Relaxed structures: In0.875Ga0.125As/In0.8125Al0.1875As0.875P0.125 on GaSb(001)

Each layer is strained to the substrate's lattice, and an alloy is one quasirandom cell.

Bulk In0.8125Al0.1875As0.875P0.125, strained in its (001) plane (3 Al, 14 As, 13 In and 2 P atoms), relaxed in r2SCAN+rVV10:
32
Lattice="8.6394 0 0 0 8.6394 0 0 0 11.654" pbc="T T T"
In 0.011 4.374 0.745
In 4.308 4.382 0.759
In 0.018 8.585 0.756
In 4.302 8.578 0.77
As 2.151 4.429 2.293
As 6.488 4.44 2.261
As 2.151 8.529 2.295
As 6.488 8.521 2.263
In 6.483 2.162 3.642
In 2.156 2.154 3.66
Al 2.107 6.485 3.684
Al 6.532 6.48 3.669
As 4.326 6.489 4.921
P 8.633 6.489 4.935
As 0.002 2.154 5.144
As 4.318 2.152 5.138
In 0.017 4.42 6.493
In 4.302 4.385 6.525
In 8.617 8.542 6.526
In 4.344 8.574 6.558
As 6.487 4.332 7.98
P 6.488 8.619 7.973
As 2.152 4.436 8.061
As 2.153 8.525 8.055
In 6.485 2.112 9.427
In 6.479 6.52 9.431
In 2.156 2.158 9.461
Al 2.159 6.485 9.455
As 0.095 6.486 10.821
As 4.223 6.486 10.823
As 4.329 2.153 10.972
As 8.631 2.153 10.967

A superlattice of the two layers (5 Al, 45 As, 3 Ga, 40 In and 3 P atoms), relaxed in r2SCAN:
96
Lattice="8.6394 0 0 0 8.6394 0 0 0 35.3318" pbc="T T T"
Ga 4.321 4.364 0.7
In 8.638 4.396 0.663
In 0 8.552 0.655
In 4.319 8.592 0.691
As 2.249 4.337 2.101
As 6.389 4.348 2.093
As 2.149 8.625 2.181
As 6.49 8.614 2.171
In 6.473 2.178 3.623
In 2.166 2.179 3.662
In 2.176 6.461 3.669
In 6.461 6.461 3.67
As 4.341 2.157 5.181
As 8.617 2.166 5.174
As 4.319 6.48 5.185
As 8.637 6.469 5.157
In 4.343 4.329 6.689
In 8.614 4.333 6.688
In 4.341 8.627 6.698
In 8.612 8.62 6.698
As 2.167 0.001 8.182
As 2.158 4.316 8.152
As 6.478 4.413 8.244
As 6.463 8.535 8.275
In 2.18 2.176 9.672
In 6.462 2.172 9.672
In 2.175 6.461 9.672
Ga 6.458 6.454 9.676
As 0 2.155 11.133
As 4.415 6.383 11.136
As 8.536 6.478 11.056
As 4.323 2.254 11.211
Ga 4.343 4.329 12.584
In 8.618 4.332 12.597
In 4.343 8.624 12.597
In 8.615 8.622 12.604
As 2.266 4.327 13.98
As 6.374 4.305 14.027
As 6.475 0.018 14.131
As 2.164 8.638 14.078
In 2.186 6.456 15.541
In 2.192 2.188 15.569
In 6.448 2.191 15.625
In 6.455 6.453 15.556
As 0.005 6.453 17.018
As 0.015 2.186 17.092
As 4.317 6.476 17.076
As 4.305 2.169 17.173
In 0.001 8.605 18.549
In 0.008 4.356 18.604
In 4.315 4.371 18.647
In 4.32 8.594 18.628
As 6.498 4.427 20.139
As 2.135 8.53 20.111
As 6.506 8.541 20.117
As 2.145 4.432 20.153
In 2.153 2.146 21.506
In 6.489 2.161 21.526
Al 2.1 6.496 21.529
Al 6.541 6.488 21.517
As 4.325 6.497 22.768
P 8.635 6.495 22.793
As 0.013 2.155 23.011
As 4.309 2.153 22.998
In 0.021 4.424 24.356
In 4.299 4.394 24.381
In 8.62 8.545 24.391
In 4.343 8.574 24.416
As 6.488 4.334 25.842
P 6.488 8.622 25.831
As 2.152 4.44 25.93
As 2.155 8.527 25.918
In 6.489 2.109 27.293
In 2.155 2.156 27.333
Al 2.156 6.491 27.32
In 6.484 6.526 27.294
As 0.097 6.503 28.696
As 4.224 6.494 28.679
As 4.332 2.148 28.838
As 8.631 2.139 28.847
In 0.011 4.377 30.253
In 4.311 4.388 30.261
In 0.023 8.581 30.324
In 4.3 8.572 30.295
As 2.155 4.433 31.787
As 6.486 4.45 31.762
As 6.466 8.51 31.816
As 2.177 8.528 31.862
In 6.457 2.182 33.148
In 2.183 2.187 33.19
Al 2.123 6.451 33.222
Al 6.517 6.456 33.215
P 0 6.469 34.444
As 4.32 6.375 34.527
As 8.629 2.159 34.612
As 4.33 2.264 34.703
